Relaxed crystal structures

KDyF4 (P4/mmm), relaxed in r2SCAN:
{"group": "P4/mmm", "cell": {"a": 3.827, "c": 6.17}, "sites": [["K", "1a", 0, 0, 0], ["Dy", "1d", 0.5, 0.5, 0.5], ["F", "4i", 0, 0.5, 0.2964]]}

NaLuF4 (Pnma), relaxed in r2SCAN:
{"group": "Pnma", "cell": {"a": 5.698, "b": 3.472, "c": 14.181}, "sites": [["Lu", "4c", 0.2513, 0.25, 0.4337], ["Na", "4c", 0.2807, 0.75, 0.2052], ["F", "4c", 0.0799, 0.25, 0.2969], ["F", "4c", 0.6398, 0.25, 0.4641], ["F", "4c", 0.0146, 0.25, 0.5643], ["F", "4c", 0.4072, 0.75, 0.3568]]}

LiLuF4 (Pnma), relaxed in r2SCAN:
{"group": "Pnma", "cell": {"a": 5.716, "b": 3.494, "c": 13.035}, "sites": [["Lu", "4c", 0.2529, 0.25, 0.4308], ["Li", "4c", 0.2125, 0.75, 0.2197], ["F", "4c", 0.1223, 0.25, 0.2774], ["F", "4c", 0.6406, 0.25, 0.4621], ["F", "4c", 0.0168, 0.25, 0.5735], ["F", "4c", 0.4099, 0.75, 0.347]]}

NaTmF4 (P3), relaxed in r2SCAN:
{"group": "P3", "cell": {"a": 5.886, "c": 6.883}, "sites": [["Tm", "1b", "1/3", "2/3", 0.245], ["Tm", "1b", "1/3", "2/3", 0.7549], ["Tm", "1c", "2/3", "1/3", 0.4952], ["Na", "1c", "2/3", "1/3", -0.0061], ["Na", "1a", 0, 0, 0.0972], ["Na", "1a", 0, 0, 0.593], ["F", "3d", 0.598, 0.6985, -0.001], ["F", "3d", 0.5979, 0.6847, 0.498], ["F", "3d", 0.3812, 0.3087, 0.2664], ["F", "3d", 0.3853, 0.3121, 0.7281]]}

NaLuF4 (P3), relaxed in r2SCAN:
{"group": "P3", "cell": {"a": 10.216, "c": 6.902}, "sites": [["Lu", "3d", 0.0009, 0.333, 0.248], ["Lu", "3d", -0.0007, 0.3349, 0.7516], ["Lu", "1a", 0, 0, 0.9943], ["Lu", "1b", "1/3", "2/3", 0.4947], ["Lu", "1c", "2/3", "1/3", 0.4945], ["Na", "1a", 0, 0, 0.4926], ["Na", "1b", "1/3", "2/3", 0.9933], ["Na", "1c", "2/3", "1/3", 0.993], ["Na", "3d", -0.0054, 0.6567, 0.0916], ["Na", "3d", 0.0043, 0.6783, 0.59], ["F", "3d", 0.0857, 0.2573, 0.5004], ["F", "3d", 0.1034, 0.2632, 0.9967], ["F", "3d", 0.8971, 0.08, 0.7686], ["F", "3d", 0.8988, 0.0794, 0.2247], ["F", "3d", 0.4269, 0.9284, 0.9995], ["F", "3d", 0.4312, 0.9243, 0.4972], ["F", "3d", 0.2283, 0.7452, 0.2662], ["F", "3d", 0.2329, 0.7467, 0.7279], ["F", "3d", 0.7569, 0.5919, 0.9995], ["F", "3d", 0.7662, 0.594, 0.497], ["F", "3d", 0.5641, 0.4131, 0.268], ["F", "3d", 0.5635, 0.4118, 0.7246]]}

NaLuF4 (P-3), relaxed in r2SCAN:
{"group": "P-3", "cell": {"a": 5.917, "c": 13.74}, "sites": [["Lu", "2d", "1/3", "2/3", 0.0681], ["Na", "2d", "1/3", "2/3", 0.3169], ["Lu", "2d", "1/3", "2/3", 0.5603], ["Lu", "2d", "1/3", "2/3", 0.8093], ["Na", "1a", 0, 0, 0], ["Na", "1b", 0, 0, 0.5], ["Na", "2c", 0, 0, 0.2625], ["F", "6g", 0.3995, 0.3118, 0.0579], ["F", "6g", 0.4011, 0.3002, 0.3092], ["F", "6g", 0.3876, 0.3155, 0.5579], ["F", "6g", 0.3817, 0.3095, 0.8239]]}

NaErF4 (P3), relaxed in r2SCAN:
{"group": "P3", "cell": {"a": 10.223, "c": 6.938}, "sites": [["Er", "3d", 0.0009, 0.3329, 0.248], ["Er", "3d", -0.0007, 0.335, 0.7516], ["Er", "1a", 0, 0, 0.9942], ["Er", "1b", "1/3", "2/3", 0.4946], ["Er", "1c", "2/3", "1/3", 0.4944], ["Na", "1a", 0, 0, 0.4922], ["Na", "1b", "1/3", "2/3", 0.993], ["Na", "1c", "2/3", "1/3", 0.9927], ["Na", "3d", -0.0053, 0.6565, 0.0897], ["Na", "3d", 0.0041, 0.6784, 0.5882], ["F", "3d", 0.0855, 0.2569, 0.5005], ["F", "3d", 0.1028, 0.2625, 0.9968], ["F", "3d", 0.8964, 0.0797, 0.7682], ["F", "3d", 0.898, 0.079, 0.2249], ["F", "3d", 0.4264, 0.9278, 0.9996], ["F", "3d", 0.4308, 0.9241, 0.4973], ["F", "3d", 0.2276, 0.7448, 0.2661], ["F", "3d", 0.2322, 0.7463, 0.7278], ["F", "3d", 0.7567, 0.5916, 0.9995], ["F", "3d", 0.7655, 0.5934, 0.4971], ["F", "3d", 0.5633, 0.4128, 0.2676], ["F", "3d", 0.5627, 0.4112, 0.7247]]}

NaDyF4 (P3), relaxed in r2SCAN:
{"group": "P3", "cell": {"a": 10.28, "c": 7.033}, "sites": [["Dy", "3d", 0.0009, 0.3328, 0.248], ["Dy", "3d", -0.0007, 0.3351, 0.7518], ["Dy", "1a", 0, 0, 0.9938], ["Dy", "1b", "1/3", "2/3", 0.4942], ["Dy", "1c", "2/3", "1/3", 0.494], ["Na", "1a", 0, 0, 0.4914], ["Na", "1b", "1/3", "2/3", 0.9922], ["Na", "1c", "2/3", "1/3", 0.9922], ["Na", "3d", -0.0053, 0.6563, 0.0909], ["Na", "3d", 0.004, 0.6786, 0.5898], ["F", "3d", 0.0862, 0.2565, 0.5007], ["F", "3d", 0.1031, 0.2623, 0.9968], ["F", "3d", 0.8955, 0.0793, 0.7671], ["F", "3d", 0.8969, 0.0782, 0.2253], ["F", "3d", 0.4267, 0.9271, 0.9999], ["F", "3d", 0.4314, 0.9245, 0.4974], ["F", "3d", 0.2267, 0.7442, 0.2653], ["F", "3d", 0.2312, 0.7456, 0.728], ["F", "3d", 0.7573, 0.5913, 0.9997], ["F", "3d", 0.7659, 0.5933, 0.4972], ["F", "3d", 0.5626, 0.4124, 0.2665], ["F", "3d", 0.5616, 0.4104, 0.7252]]}

NaDyF4 (P1), relaxed in r2SCAN:
{"group": "P1", "cell": {"a": 5.947, "b": 6.889, "c": 6.895, "alpha": 61.34, "beta": 64.53, "gamma": 64.49}, "sites": [["Na", "1a", 0, 0, 0], ["Na", "1a", 0.0008, 0.5206, 0.5106], ["Na", "1a", 0.6659, 0.9399, 0.743], ["Dy", "1a", 0.3335, 0.014, 0.336], ["Dy", "1a", 0.3379, 0.5146, 0.8315], ["Dy", "1a", 0.6711, 0.4352, 0.2434], ["F", "1a", 0.0903, 0.2515, 0.0661], ["F", "1a", 0.0939, 0.7587, 0.5783], ["F", "1a", 0.3157, 0.8949, 0.7134], ["F", "1a", 0.3153, 0.4008, 0.2158], ["F", "1a", 0.3782, 0.7925, 0.151], ["F", "1a", 0.3874, 0.3358, 0.6044], ["F", "1a", 0.5874, 0.1425, 0.9643], ["F", "1a", 0.61, 0.6457, 0.4577], ["F", "1a", 0.6952, 0.0594, 0.3359], ["F", "1a", 0.6973, 0.5217, 0.8694], ["F", "1a", 0.93, 0.2208, 0.4876], ["F", "1a", 0.9318, 0.6756, 0.031]]}

NaDyF4 (Pnma), relaxed in r2SCAN:
{"group": "Pnma", "cell": {"a": 5.739, "b": 3.533, "c": 14.26}, "sites": [["Dy", "4c", 0.2512, 0.25, 0.4332], ["Na", "4c", 0.2804, 0.75, 0.2056], ["F", "4c", 0.0786, 0.25, 0.2952], ["F", "4c", 0.641, 0.25, 0.4645], ["F", "4c", 0.0154, 0.25, 0.5651], ["F", "4c", 0.4087, 0.75, 0.3559]]}
